Relaxed point defects in LaRhO3 (Pnma)

Each is one defect in a periodic cell, named by the atoms that it adds and removes. Nearby atoms may have rearranged, and its site needn't be the most stable one. Unless it was free, the lattice is the bulk crystal's, which may come from another functional.

O in place of one La atom (La15O49Rh16, charge -5), loosely relaxed in r2SCAN:
80
Lattice="0 0 11.0331 -5.7495 -7.9039 5.5165 5.7495 -7.9039 5.5165" pbc="T T T"
Rh 0.013 -0.019 0.018
Rh -2.852 -3.959 2.782
La -0.351 -1.827 2.875
O 1.123 -3.573 3.765
O -1.719 -3.437 4.408
O -0.342 -5.927 4.898
Rh -0.035 -3.972 5.457
La -2.66 -5.928 5.712
La 3.411 -5.93 5.834
O 0.159 -2.032 6.086
O -3.949 -7.729 6.503
O 1.672 -7.464 6.543
O 1.672 -4.393 6.544
O 4.576 -7.62 7.176
O -1.194 -7.541 7.153
O -1.195 -4.313 7.153
O -2.745 -9.92 7.728
O 3.007 -9.91 7.74
La 0.254 -5.928 8.142
Rh -2.928 -7.91 8.273
Rh 2.84 -7.924 8.262
Rh 2.84 -3.932 8.261
La -0.405 -9.88 8.364
La -0.406 -1.975 8.366
O -2.762 -5.928 8.731
O 2.561 -5.928 8.688
O 1.153 -11.438 9.328
O 1.087 -8.297 9.336
O 1.087 -3.558 9.336
O -4.464 -8.472 9.52
O -1.717 -11.484 9.94
O -1.73 -8.329 9.963
O 4.038 -8.324 10.008
O -1.731 -3.525 9.964
O -0.016 -13.832 10.513
O -0.173 -5.928 10.473
La 2.479 -9.838 10.937
La 3.444 -5.928 10.893
La -3.212 -9.97 10.965
Rh -0.013 -7.884 11.046
La -2.572 -5.928 11.021
Rh -0.012 -3.972 11.046
Rh 0.015 -11.838 11.05
Rh -5.687 -7.944 11.08
O 0.097 -9.85 11.59
O 0.097 -2.006 11.59
O 1.802 -12.028 12.02
O 1.782 -7.453 12.041
O 1.783 -4.4 12.042
O -3.988 -7.461 12.163
O -1.173 -12.139 12.692
O 4.63 -7.473 12.737
O -1.156 -7.445 12.724
O -1.154 -4.406 12.725
O 3.004 -9.839 13.245
O -2.742 -9.851 13.255
La 0.412 -5.926 13.674
Rh 2.823 -11.85 13.79
Rh -2.853 -7.899 13.813
Rh 2.872 -7.85 13.777
Rh 2.874 -4.005 13.777
La -0.352 -10.029 13.909
O -3.025 -5.928 14.414
O 2.768 -5.927 14.467
O -0.525 -13.833 14.801
O -4.597 -8.321 14.844
O 1.12 -8.281 14.796
O 1.285 -11.288 15.036
O -1.721 -8.418 15.439
O -1.713 -11.438 15.522
O 4.03 -8.276 15.457
O 0.193 -13.833 16.079
La -3.27 -9.92 16.453
La 2.535 -9.787 16.483
Rh -0.035 -7.881 16.489
Rh 0.063 -11.817 16.595
O 0.155 -9.824 17.117
O 1.761 -12.296 17.682
O -1.118 -12.285 18.252
La 0.385 -13.832 19.25

O in place of one La atom (La15O49Rh16, charge -2, atomic moments summing to 0.9 μB), loosely relaxed in r2SCAN:
80
Lattice="0 0 11.0331 -5.7495 -7.9039 5.5165 5.7495 -7.9039 5.5165" pbc="T T T"
Rh -2.864 -3.955 2.77
La -0.329 -1.839 2.837
O 1.115 -3.568 3.801
O -1.693 -3.454 4.393
O -0.308 -5.928 5.02
Rh -5.734 -7.913 5.538
Rh -0.032 -3.935 5.493
La -2.68 -5.927 5.714
La 3.396 -5.927 5.796
O 0.128 -1.949 6.073
O -3.949 -7.729 6.513
O 1.699 -7.501 6.575
O 1.699 -4.354 6.575
O -1.183 -7.573 7.177
O 4.585 -7.594 7.191
O -1.182 -4.282 7.176
O -2.759 -9.921 7.745
O 3.016 -9.891 7.751
La 0.252 -5.927 8.151
Rh -2.92 -7.908 8.277
Rh 2.853 -7.907 8.259
Rh 2.853 -3.949 8.259
La -0.393 -9.885 8.378
La -0.394 -1.972 8.379
O -2.709 -5.927 8.744
O 2.623 -5.928 8.758
O 1.151 -11.459 9.34
O 1.119 -8.292 9.345
O 1.118 -3.565 9.345
O -4.47 -8.455 9.507
O -1.712 -11.49 9.938
O -1.722 -8.322 9.96
O 4.005 -8.223 9.983
O -1.722 -3.533 9.96
O -0.007 -13.832 10.518
O -0.128 -5.928 10.481
La 2.513 -9.853 10.941
La -3.199 -9.949 10.971
Rh -5.717 -7.903 11.017
Rh -0.015 -7.887 11.039
La -2.53 -5.928 11.044
Rh -0.015 -3.968 11.04
Rh 0.017 -11.846 11.054
La 3.196 -5.927 11.051
O 0.109 -9.857 11.562
O 0.107 -1.998 11.562
O 1.804 -12.025 12.029
O -4.03 -7.469 12.128
O 1.717 -7.456 12.107
O 1.715 -4.399 12.108
O -1.164 -12.163 12.706
O -1.167 -7.465 12.702
O 4.58 -7.44 12.68
O -1.167 -4.39 12.702
O -2.734 -9.869 13.268
O 2.991 -9.838 13.263
Rh 2.83 -11.85 13.794
Rh -2.864 -7.9 13.803
Rh 2.855 -7.854 13.802
La 0.326 -5.927 13.764
Rh 2.855 -4.001 13.802
La -0.328 -10.016 13.871
O -3.003 -5.928 14.388
O -0.072 -13.835 14.548
O 2.718 -5.927 14.462
O 1.114 -8.286 14.834
O -4.599 -8.301 14.856
O 1.278 -11.307 15.023
O -1.695 -8.401 15.428
O -1.745 -11.536 15.5
O 4.036 -8.27 15.456
O 0.073 -13.833 15.906
Rh 0.032 -11.857 16.533
La -3.241 -9.906 16.457
La 2.547 -9.812 16.488
Rh -0.033 -7.92 16.527
O 0.127 -9.907 17.105
O 1.718 -12.291 17.646
O -1.169 -12.319 18.196
La 0.365 -13.831 19.261

O in place of one La atom (La15O49Rh16, charge -4, atomic moments summing to 1 μB), loosely relaxed in r2SCAN:
80
Lattice="0 0 11.0331 -5.7495 -7.9039 5.5165 5.7495 -7.9039 5.5165" pbc="T T T"
Rh 0.007 -0.016 0.023
Rh -2.853 -3.962 2.783
La -0.348 -1.827 2.876
O 1.115 -3.576 3.771
O -1.708 -3.447 4.408
O -0.328 -5.926 4.921
Rh -0.032 -3.966 5.465
La -2.66 -5.928 5.706
La 3.395 -5.929 5.826
O 0.152 -2.02 6.081
O -3.952 -7.727 6.508
O 1.683 -7.477 6.547
O 1.684 -4.379 6.548
O 4.581 -7.609 7.186
O -1.189 -7.546 7.152
O -1.19 -4.308 7.152
O -2.748 -9.918 7.737
O 3.01 -9.911 7.747
La 0.25 -5.928 8.146
Rh -2.925 -7.908 8.271
Rh 2.843 -7.923 8.258
Rh 2.842 -3.932 8.258
La -0.395 -9.886 8.361
La -0.396 -1.968 8.363
O -2.731 -5.927 8.723
O 2.558 -5.927 8.685
O 1.152 -11.449 9.342
O 1.099 -8.299 9.334
O 1.098 -3.557 9.334
O -4.458 -8.461 9.516
O -1.722 -11.486 9.939
O -1.721 -8.326 9.958
O 4.028 -8.323 9.991
O -1.722 -3.53 9.959
O -0.02 -13.832 10.512
O -0.17 -5.927 10.479
La 2.493 -9.845 10.938
La 3.429 -5.932 10.896
La -3.208 -9.958 10.972
Rh -0.006 -7.883 11.042
La -2.583 -5.928 11.025
Rh -0.007 -3.971 11.043
Rh 0.007 -11.839 11.056
Rh -5.694 -7.932 11.067
O 0.098 -9.852 11.584
O 0.099 -2.003 11.584
O 1.798 -12.029 12.024
O 1.775 -7.455 12.048
O 1.776 -4.401 12.047
O -3.995 -7.472 12.163
O -1.169 -12.149 12.702
O -1.159 -7.453 12.71
O 4.621 -7.481 12.732
O -1.158 -4.401 12.711
O -2.739 -9.849 13.263
O 3.001 -9.84 13.253
La 0.391 -5.928 13.687
Rh 2.824 -11.851 13.788
Rh -2.853 -7.894 13.815
Rh 2.868 -7.851 13.782
Rh 2.867 -4.004 13.781
La -0.347 -10.027 13.91
O -3.022 -5.928 14.406
O 2.759 -5.927 14.459
O -0.542 -13.834 14.801
O 1.114 -8.278 14.803
O -4.598 -8.311 14.858
O 1.291 -11.3 15.033
O -1.711 -8.408 15.441
O -1.723 -11.44 15.506
O 4.027 -8.274 15.457
O 0.197 -13.833 16.061
La -3.257 -9.913 16.455
La 2.54 -9.8 16.49
Rh -0.032 -7.887 16.498
Rh 0.055 -11.829 16.583
O 0.148 -9.836 17.111
O 1.754 -12.288 17.68
O -1.128 -12.279 18.248
La 0.38 -13.832 19.245

O in place of one Rh atom (La16O49Rh15, charge -3), loosely relaxed in r2SCAN:
80
Lattice="0 0 11.0331 -5.7495 -7.9039 5.5165 5.7495 -7.9039 5.5165" pbc="T T T"
La -0.318 -1.886 2.653
Rh -2.855 -3.966 2.782
Rh 2.876 -3.98 2.777
O 1.116 -3.54 3.807
O -1.69 -3.52 4.427
O -0.222 -5.929 5.005
Rh -0.002 -3.942 5.532
La -2.619 -5.992 5.595
La 3.494 -6.057 5.662
O 0.126 -1.978 6.167
O 1.789 -4.386 6.549
O 1.761 -7.526 6.589
O -3.916 -7.613 6.709
O -1.101 -7.557 7.232
O -1.191 -4.399 7.163
O 4.527 -7.561 7.313
O -2.763 -9.905 7.749
O 3.015 -9.871 7.825
La 0.376 -5.909 8.108
Rh -2.806 -7.928 8.325
Rh 2.856 -7.876 8.344
Rh -2.857 -3.939 8.283
La -0.39 -9.913 8.402
La -0.37 -1.818 8.568
O -2.982 -5.932 8.81
O 2.698 -5.908 8.862
O 1.102 -8.354 9.327
O 1.139 -3.538 9.311
O 1.179 -11.451 9.378
O -4.588 -8.311 9.356
O -1.696 -11.485 9.986
O -1.723 -8.383 10.047
O 4.04 -8.29 9.985
O -1.729 -3.559 9.976
O -0.193 -5.955 10.363
O 0.162 -13.673 10.776
La -3.29 -9.939 10.927
La 2.551 -9.849 10.917
Rh -5.742 -7.909 11.049
Rh 0.016 -7.875 10.997
Rh 0.007 -4.001 11.003
Rh 0.063 -11.761 11.095
La -2.508 -5.961 11.118
La 3.302 -5.874 11.135
O 0.042 -2.059 11.402
O 0.211 -9.771 11.656
O 1.742 -7.413 11.958
O 1.788 -12.182 12.124
O -4.007 -7.509 12.096
O 1.72 -4.38 12.128
O 4.589 -7.526 12.721
O -1.065 -7.4 12.653
O -1.149 -4.347 12.7
O -1.101 -12.259 12.765
O -2.664 -9.898 13.188
O 3.016 -9.889 13.214
La 0.428 -13.967 13.549
Rh -2.771 -7.922 13.704
Rh 2.735 -7.912 13.673
La 0.356 -5.891 13.739
Rh -2.864 -11.856 13.794
La -0.357 -9.934 13.905
O -2.972 -5.948 14.29
O 2.746 -5.956 14.361
O -4.366 -8.262 14.777
O 1.043 -8.265 14.778
O 1.18 -11.442 14.92
O 3.611 -8.376 15.345
O -1.767 -11.442 15.534
O -1.709 -8.294 15.466
O 4.873 -7.676 15.49
O -0.093 -13.847 15.939
La -3.378 -9.745 16.458
Rh 0.006 -7.91 16.548
Rh -0.007 -11.893 16.57
La 2.477 -10.003 16.606
O 0.134 -9.898 17.114
O 1.742 -12.254 17.635
O -1.1 -12.307 18.298
La 0.352 -13.952 19.459

O in place of one Rh atom (La16O49Rh15, charge -5), loosely relaxed in r2SCAN:
80
Lattice="0 0 11.0331 -5.7495 -7.9039 5.5165 5.7495 -7.9039 5.5165" pbc="T T T"
La -0.434 -1.863 2.614
O 1.099 -3.514 3.745
O -1.739 -3.472 4.374
O -0.164 -5.892 4.923
La -2.566 -5.68 5.26
Rh -0.027 -7.88 5.521
Rh -0.014 -3.904 5.471
La 3.357 -6.02 5.641
O 0.062 -1.951 6.123
O 1.727 -4.363 6.53
O 1.682 -7.484 6.579
O -3.146 -7.181 6.586
O -4.983 -8.461 6.985
O -1.207 -4.345 7.113
O 4.265 -7.497 7.268
O -0.821 -7.751 7.43
O -2.581 -9.867 7.725
O 2.858 -9.841 7.737
La 0.282 -5.839 8.155
La -0.27 -9.992 8.319
Rh -2.602 -7.867 8.342
Rh 2.854 -3.952 8.27
Rh 2.704 -7.871 8.36
La -0.419 -1.84 8.531
O -2.92 -5.917 8.866
O 2.561 -5.904 8.869
O 1.089 -3.55 9.258
O 1.176 -11.573 9.387
O -4.545 -8.283 9.438
O 1.107 -8.515 9.502
O -1.792 -3.657 9.915
O -1.734 -11.507 9.966
O 3.954 -8.251 9.977
O -1.723 -8.472 10.11
O -0.218 -6.085 10.417
O -0.009 -13.787 10.705
La -3.328 -9.933 10.877
Rh -0.057 -4.053 10.917
La 2.527 -9.83 11.005
Rh 5.725 -7.881 11.007
Rh -0.011 -11.831 11.109
Rh -0.023 -7.973 11.083
La 3.289 -5.848 11.085
O -0.238 -2.156 11.148
La -2.567 -5.975 11.151
O 0.198 -9.88 11.749
O 1.712 -7.413 12.021
O 1.741 -12.186 12.082
O -4.061 -7.54 12.055
O 1.674 -4.351 12.089
O -1.189 -4.351 12.635
O -1.129 -7.461 12.721
O 4.549 -7.48 12.704
O -1.112 -12.313 12.792
O -2.714 -9.92 13.164
La 0.55 -14.24 13.297
O 2.985 -9.86 13.307
La 0.387 -5.894 13.628
Rh -2.876 -7.955 13.683
Rh 2.789 -7.851 13.744
Rh 2.849 -11.879 13.78
La -0.419 -9.937 14.005
O -3.082 -5.944 14.042
O 2.741 -5.891 14.325
O -4.563 -8.189 14.737
O 1.066 -8.223 14.813
O 1.234 -11.363 14.938
O 3.918 -8.14 15.347
O -1.737 -8.315 15.403
O -1.824 -11.429 15.526
O -0.122 -13.828 15.843
La 2.626 -9.792 16.424
Rh -0.008 -11.871 16.495
La -3.591 -9.475 16.577
O 0.239 -9.873 17.018
O 1.696 -12.251 17.585
O -1.114 -12.294 18.235
Rh 2.849 -11.823 19.224
Rh -2.866 -11.835 19.276
La 0.259 -13.938 19.415

La in place of one O atom (La17O47Rh16, charge +1), loosely relaxed in r2SCAN:
80
Lattice="0 0 11.0331 -5.7495 -7.9039 5.5165 5.7495 -7.9039 5.5165" pbc="T T T"
La -0.374 -2.067 2.824
O 1.092 -3.599 3.745
O -1.693 -3.664 4.471
O -0.033 -6.01 5.009
Rh -0.023 -0.098 5.433
Rh 0.064 -4.015 5.488
La -2.415 -5.888 5.638
La 3.227 -5.887 5.628
O 0.117 -2.05 6.034
O -3.979 -7.558 6.523
O 1.747 -7.568 6.606
O 1.742 -4.377 6.571
O 4.536 -7.657 7.053
O -1.054 -4.334 7.124
O -1.122 -7.501 7.237
O -2.668 -9.854 7.807
O 2.978 -9.93 7.829
La 0.409 -5.88 8.122
Rh -2.853 -7.901 8.301
Rh 2.891 -7.936 8.273
La -0.414 -2.079 8.284
La -0.246 -9.868 8.448
Rh -2.821 -11.846 8.467
O 2.802 -5.894 8.663
O -3.202 -5.903 8.952
O -4.646 -8.346 9.249
O 1.19 -3.502 9.288
O 1.263 -11.505 9.395
O 1.262 -8.302 9.425
O 4.021 -8.422 9.926
O -1.689 -8.256 9.964
O -1.68 -3.56 10.028
O -1.783 -11.472 10.176
O -0.137 -13.848 10.491
O 0.1 -5.928 10.479
La -3.298 -9.837 10.857
La 3.112 -6.188 10.946
La 2.595 -10.023 10.989
Rh 0.062 -7.894 11.018
Rh 0.15 -3.949 11.019
Rh 0.035 -11.896 11.055
La -2.292 -5.973 11.148
O 0.212 -9.897 11.452
O 0.034 -1.979 11.517
O -4.006 -7.483 12.002
O 2.116 -4.268 12.025
O 1.712 -12.286 12.175
O 1.673 -7.522 12.203
O 4.556 -7.506 12.62
O -1.086 -7.493 12.722
O -1.021 -4.369 12.715
O -1.028 -12.212 12.779
O -2.725 -9.816 13.102
O 2.934 -9.881 13.311
La 0.345 -14.104 13.428
Rh -2.825 -11.746 13.702
La -0.325 -9.621 13.672
Rh -2.865 -7.879 13.719
Rh 2.895 -7.918 13.8
La 0.444 -5.88 13.779
Rh -2.795 -4.038 13.81
Rh 2.676 -11.808 13.969
O -2.972 -5.965 14.35
O 2.768 -5.944 14.39
O -4.643 -8.258 14.708
O 1.237 -8.41 14.965
O -1.578 -11.046 15.093
O 4.095 -8.29 15.395
O -1.723 -8.178 15.462
La 0.654 -12.063 15.803
O -0.271 -14.038 15.871
La -3.344 -9.657 16.354
Rh -5.73 -7.919 16.439
La 2.791 -9.729 16.597
Rh 0.026 -7.984 16.593
O 0.185 -10 17.015
Rh -1.479 -11.372 17.062
O 1.853 -12.292 17.669
O -1.008 -12.095 18.815
La 0.403 -13.898 19.185

La in place of one O atom (La17O47Rh16, charge +3, atomic moments summing to 1.8 μB), loosely relaxed in r2SCAN:
80
Lattice="0 0 11.0331 -5.7495 -7.9039 5.5165 5.7495 -7.9039 5.5165" pbc="T T T"
La -0.371 -2.035 2.836
O 1.157 -3.566 3.831
O -1.766 -3.583 4.516
O -0.152 -5.928 4.975
Rh 0.002 -7.887 5.511
La -2.591 -5.928 5.462
La 3.371 -5.928 5.486
Rh 0.002 -3.97 5.511
O 0.129 -1.996 6.039
O 1.832 -7.558 6.487
O 1.831 -4.297 6.489
O -4.098 -7.478 6.588
O 4.605 -7.55 7.153
O -1.175 -7.476 7.186
O -1.175 -4.382 7.186
O -2.685 -9.99 7.696
O 2.979 -9.877 7.742
La 0.889 -5.928 7.905
Rh -3.081 -8.014 8.223
Rh 2.845 -11.793 8.34
La -0.341 -9.83 8.335
Rh 2.937 -7.935 8.253
La -0.341 -2.026 8.335
O 3.08 -5.928 8.747
La -1.767 -5.929 8.894
O -4.73 -8.311 9.323
O 1.123 -8.17 9.308
O 1.122 -3.687 9.309
O 1.142 -11.391 9.364
O -1.695 -11.405 9.896
O 4.012 -8.302 9.944
O -1.868 -8.109 10.024
O -1.867 -3.747 10.024
O -0.046 -13.832 10.517
O -0.144 -5.928 10.498
La -3.248 -9.88 10.93
La 2.501 -9.825 10.934
Rh 0.006 -11.82 11.015
Rh -0.014 -7.891 11.048
Rh 5.714 -7.927 11.038
Rh -0.014 -3.964 11.048
Rh 0.005 -0.036 11.015
La 3.25 -5.928 11.128
O 0.126 -9.865 11.562
O 0.127 -1.991 11.563
La -2.586 -5.928 11.751
O 1.653 -12.281 12.105
O 1.718 -7.5 12.081
O 1.718 -4.356 12.081
O -4.123 -7.572 12.204
O -1.144 -12.208 12.669
O 4.572 -7.507 12.69
O -1.117 -7.539 12.81
O -1.117 -4.316 12.81
O 3.065 -9.77 13.211
O -2.77 -9.883 13.258
La 0.154 -13.832 13.729
Rh 2.67 -11.746 13.741
La 0.471 -5.928 13.737
Rh -2.813 -11.825 13.771
Rh 2.882 -7.903 13.768
La -0.37 -9.82 13.869
Rh -2.904 -7.967 13.856
O -3.093 -5.928 14.224
O 2.851 -5.928 14.291
O 1.023 -11.445 14.842
O -4.606 -8.371 14.88
O 1.157 -8.288 14.863
O 4.055 -8.357 15.412
O -1.737 -11.458 15.46
O -1.766 -8.275 15.549
O -0.073 -13.832 16.051
La 2.502 -9.88 16.446
La -3.248 -9.935 16.452
Rh -0.036 -11.833 16.554
O 0.128 -9.86 17.072
O 1.626 -12.187 17.722
O -1.178 -12.252 18.206
La 0.225 -13.831 19.243
Rh -2.868 -11.857 19.284

La in place of one O atom (La17O47Rh16, charge +5), loosely relaxed in r2SCAN:
80
Lattice="0 0 11.0331 -5.7495 -7.9039 5.5165 5.7495 -7.9039 5.5165" pbc="T T T"
Rh -2.811 -4.056 2.836
La -0.34 -2.097 2.883
O 1.17 -3.637 3.856
O -1.667 -3.626 4.49
O -0.068 -5.963 5.037
Rh -0.006 -0.014 5.42
Rh 0.073 -7.919 5.547
La 3.192 -5.831 5.518
Rh 0.03 -3.981 5.54
La -2.459 -5.967 5.633
O 0.115 -1.995 5.962
O -4.015 -7.574 6.573
O 1.762 -7.484 6.592
O 1.757 -4.301 6.562
O 4.423 -7.61 6.957
O -1.048 -4.357 7.162
O -1.084 -7.562 7.252
O -2.694 -9.859 7.792
O 3.023 -9.933 7.916
La 0.394 -5.923 8.194
La -0.319 -2.013 8.239
Rh -2.879 -11.838 8.313
Rh -2.87 -7.887 8.303
Rh 2.874 -7.905 8.284
La -0.298 -9.793 8.56
O 2.797 -5.911 8.717
O -3.174 -5.899 8.868
O 1.163 -11.532 9.344
O -4.629 -8.317 9.26
O 1.096 -3.569 9.309
O 1.213 -8.238 9.395
O 4.043 -8.314 9.907
O -1.705 -11.44 9.974
O -1.689 -8.255 9.977
O -1.913 -3.69 10.065
O -0.147 -13.823 10.52
O 0.039 -5.939 10.537
La -3.255 -9.858 10.905
La 2.612 -9.93 10.929
Rh 0.044 -11.869 11.037
La 3.145 -6.006 11.036
Rh -0.03 -3.963 11.033
Rh 0.086 -7.911 11.052
La -2.271 -6.133 11.247
O 0.215 -9.89 11.496
O -0.12 -1.972 11.509
O 1.702 -12.305 12.108
O -4.009 -7.548 12.07
O 1.745 -7.532 12.107
O 1.768 -4.247 12.08
O 4.574 -7.473 12.583
O -1.067 -12.178 12.793
O -1.051 -7.615 12.784
O -1.087 -4.403 12.762
O -2.737 -9.875 13.19
O 3.066 -9.878 13.236
La 0.215 -14.115 13.45
Rh -2.885 -11.827 13.724
Rh 2.838 -11.847 13.746
La -0.36 -9.724 13.732
Rh 2.906 -7.907 13.719
Rh -2.851 -7.936 13.804
La 0.423 -5.931 13.773
O 2.776 -5.933 14.259
O -2.965 -6.002 14.381
O -4.602 -8.271 14.785
O 1.235 -8.34 14.889
O -1.889 -11.294 15.324
O 4.167 -8.223 15.282
O -1.692 -8.342 15.504
La 1.19 -12.164 15.814
O -0.187 -13.897 15.925
La -3.45 -9.773 16.482
Rh -5.729 -7.895 16.453
La 2.98 -9.546 16.675
Rh -0.958 -11.11 16.92
O 0.424 -9.834 16.91
O 1.789 -12.392 17.823
O -1.274 -12.25 18.336
La 0.376 -13.922 19.225

La in place of one O atom (La17O47Rh16, charge +2, atomic moments summing to 1 μB), loosely relaxed in r2SCAN:
80
Lattice="0 0 11.0331 -5.7495 -7.9039 5.5165 5.7495 -7.9039 5.5165" pbc="T T T"
La -0.368 -2.071 2.855
O 1.132 -3.594 3.758
O -1.676 -3.662 4.495
O -0.033 -6.012 5.039
Rh -0.015 -0.083 5.442
Rh 0.08 -4.006 5.5
La 3.201 -5.877 5.597
La -2.419 -5.876 5.664
O 0.135 -2.038 6.027
O -4.01 -7.54 6.532
O 1.741 -7.563 6.614
O 1.766 -4.337 6.576
O 4.514 -7.637 7.04
O -1.045 -4.322 7.128
O -1.123 -7.497 7.236
O -2.631 -9.866 7.76
O 2.976 -9.934 7.861
La 0.41 -5.88 8.124
Rh -2.852 -7.901 8.292
Rh 2.89 -7.929 8.279
La -0.447 -2.086 8.263
Rh -2.813 -11.849 8.412
La -0.226 -9.86 8.473
O 2.799 -5.898 8.679
O -3.22 -5.914 8.965
O -4.635 -8.348 9.258
O 1.184 -3.488 9.288
O 1.25 -11.528 9.381
O 1.263 -8.292 9.427
O 4.025 -8.399 9.934
O -1.68 -8.26 9.95
O -1.716 -3.575 10.05
O -1.759 -11.458 10.105
O -0.163 -13.838 10.468
O 0.115 -5.921 10.485
La -3.273 -9.84 10.881
Rh 0.027 -11.899 11.037
La 2.597 -10.016 10.976
Rh 0.069 -7.893 11.024
La 3.114 -6.16 10.975
Rh 0.132 -3.936 11.014
La -2.262 -6.002 11.16
O 0.208 -9.896 11.441
O -0.04 -1.964 11.519
O -3.99 -7.488 12.01
O 2.113 -4.196 11.979
O 1.689 -12.295 12.176
O 1.666 -7.506 12.204
O 4.554 -7.512 12.623
O -1.069 -12.248 12.727
O -1.071 -7.522 12.74
O -1.008 -4.372 12.729
O -2.677 -9.835 13.143
O 2.899 -9.884 13.298
La 0.302 -14.093 13.464
Rh -2.815 -11.773 13.718
La -0.285 -9.667 13.677
Rh -2.852 -7.89 13.731
Rh 2.886 -7.918 13.789
La 0.424 -5.894 13.812
Rh -2.774 -4.049 13.84
Rh 2.674 -11.819 13.948
O -2.95 -5.98 14.375
O 2.763 -5.939 14.352
O -4.666 -8.24 14.693
O 1.236 -8.409 14.968
O -1.481 -11.266 15.088
O 4.084 -8.284 15.378
O -1.703 -8.27 15.451
O -0.28 -14 15.929
La 0.774 -12.093 15.87
La -3.459 -9.596 16.324
Rh 5.736 -7.896 16.435
La 2.819 -9.697 16.624
Rh 0.02 -7.988 16.594
Rh -1.545 -11.209 17.021
O 0.168 -10.008 16.987
O 1.877 -12.314 17.731
O -1.036 -12.112 18.665
La 0.41 -13.904 19.177

La in place of one O atom (La17O47Rh16, charge +4, atomic moments summing to 0.9 μB), loosely relaxed in r2SCAN:
80
Lattice="0 0 11.0331 -5.7495 -7.9039 5.5165 5.7495 -7.9039 5.5165" pbc="T T T"
Rh -2.812 -4.06 2.839
La -0.359 -2.099 2.904
O 1.176 -3.615 3.847
O -1.679 -3.634 4.503
O -0.063 -5.972 5.021
Rh -0.005 -0.014 5.418
Rh 0.076 -7.925 5.548
La 3.202 -5.819 5.527
Rh 0.037 -3.991 5.533
La -2.446 -5.962 5.639
O 0.11 -1.997 5.977
O -4.007 -7.578 6.565
O 1.762 -7.47 6.593
O 1.767 -4.294 6.553
O 4.428 -7.6 6.962
O -1.087 -7.543 7.248
O -1.067 -4.355 7.176
O -2.681 -9.861 7.775
O 3.01 -9.935 7.916
La 0.391 -5.913 8.183
La -0.347 -2.024 8.237
Rh -2.87 -11.84 8.309
Rh -2.874 -7.893 8.302
Rh 2.874 -7.902 8.285
La -0.312 -9.792 8.554
O 2.795 -5.909 8.718
O -3.174 -5.902 8.891
O 1.155 -11.531 9.338
O -4.635 -8.328 9.253
O 1.093 -3.561 9.307
O 1.21 -8.248 9.394
O 4.035 -8.321 9.913
O -1.709 -11.427 9.974
O -1.692 -8.262 9.981
O -1.907 -3.659 10.071
O -0.146 -13.828 10.509
O 0.047 -5.935 10.525
La -3.276 -9.856 10.9
La 2.594 -9.945 10.921
Rh 0.035 -11.873 11.033
La 3.16 -6.009 11.029
Rh -0.024 -3.957 11.04
Rh 0.084 -7.909 11.051
La -2.262 -6.13 11.241
O 0.202 -9.891 11.504
O -0.119 -1.969 11.529
O 1.7 -12.336 12.101
O -4.003 -7.539 12.067
O 1.743 -7.518 12.108
O 1.776 -4.262 12.077
O 4.575 -7.454 12.584
O -1.06 -12.177 12.801
O -1.047 -7.609 12.791
O -1.083 -4.408 12.77
O -2.731 -9.875 13.182
O 3.025 -9.865 13.207
La 0.244 -14.107 13.447
Rh -2.885 -11.826 13.723
Rh 2.842 -11.837 13.744
La -0.365 -9.728 13.735
Rh 2.909 -7.9 13.722
Rh -2.851 -7.938 13.804
La 0.441 -5.927 13.771
O 2.783 -5.929 14.283
O -2.971 -6.005 14.389
O -4.605 -8.284 14.781
O 1.243 -8.364 14.895
O -1.903 -11.292 15.326
O 4.172 -8.233 15.282
O -1.688 -8.353 15.504
La 1.201 -12.166 15.812
O -0.182 -13.89 15.905
La -3.452 -9.78 16.484
Rh -5.727 -7.898 16.455
La 2.975 -9.535 16.682
Rh -0.957 -11.11 16.915
O 0.434 -9.841 16.933
O 1.798 -12.402 17.817
O -1.268 -12.255 18.334
La 0.382 -13.923 19.221

Rh in place of one O atom (La16O47Rh17, charge +1), loosely relaxed in r2SCAN:
80
Lattice="0 0 11.0331 -5.7495 -7.9039 5.5165 5.7495 -7.9039 5.5165" pbc="T T T"
La -0.377 -1.988 2.848
O 1.16 -3.551 3.807
O -1.751 -3.54 4.47
O -0.137 -5.93 4.987
Rh -0.005 -3.938 5.486
La -2.51 -5.93 5.587
La 3.266 -5.93 5.589
O 0.123 -1.974 6.014
O 1.758 -7.548 6.53
O 1.758 -4.312 6.53
O -4.034 -7.521 6.573
O -1.144 -7.551 7.156
O 4.602 -7.512 7.202
O -1.145 -4.309 7.156
O -2.738 -9.949 7.734
O 2.985 -9.875 7.736
La 0.506 -5.93 8.016
Rh -2.929 -7.919 8.217
Rh 2.848 -11.816 8.327
La -0.349 -9.873 8.329
Rh 2.878 -7.908 8.258
La -0.348 -1.987 8.329
O 2.798 -5.93 8.786
Rh -2.114 -5.929 9.098
O -4.63 -8.279 9.311
O 1.121 -8.264 9.322
O 1.12 -3.596 9.322
O 1.133 -11.424 9.378
O -1.718 -11.457 9.931
O -1.757 -8.304 9.93
O 4.001 -8.284 9.943
O -1.757 -3.558 9.93
O -0.295 -5.929 10.385
O -0.119 -13.834 10.549
La -3.244 -9.888 10.922
La 2.5 -9.837 10.942
Rh -0.008 -11.836 11.044
Rh -0.039 -7.89 11.009
Rh 5.724 -7.907 11.014
Rh -0.039 -3.969 11.011
Rh -0.007 -0.023 11.043
La 3.242 -5.929 11.102
O 0.13 -9.856 11.574
La -2.607 -5.928 11.595
O 0.128 -2.003 11.574
O 1.713 -12.248 12.092
O 1.7 -7.477 12.086
O 1.7 -4.381 12.086
O -4.129 -7.558 12.198
O -1.148 -12.249 12.719
O 4.587 -7.504 12.688
O -1.135 -7.55 12.776
O -1.134 -4.308 12.777
O 3.013 -9.814 13.247
O -2.767 -9.888 13.252
La 0.33 -13.834 13.708
Rh 2.82 -11.842 13.733
La 0.416 -5.931 13.732
Rh -2.873 -11.856 13.775
Rh -2.902 -7.946 13.843
Rh 2.877 -7.895 13.764
Rh 2.875 -3.965 13.765
La -0.378 -9.871 13.882
O -3.071 -5.929 14.315
O 2.782 -5.93 14.325
O 1.12 -11.483 14.828
O 1.161 -8.309 14.839
O -4.616 -8.341 14.894
O 4.033 -8.308 15.447
O -1.749 -11.479 15.46
O -1.751 -8.322 15.502
O -0.12 -13.833 16.005
La 2.506 -9.874 16.44
Rh -0.026 -11.855 16.531
La -3.25 -9.926 16.461
Rh -0.004 -7.921 16.518
O 0.123 -9.884 17.047
O 1.621 -12.202 17.715
O -1.162 -12.257 18.205
La 0.26 -13.833 19.282
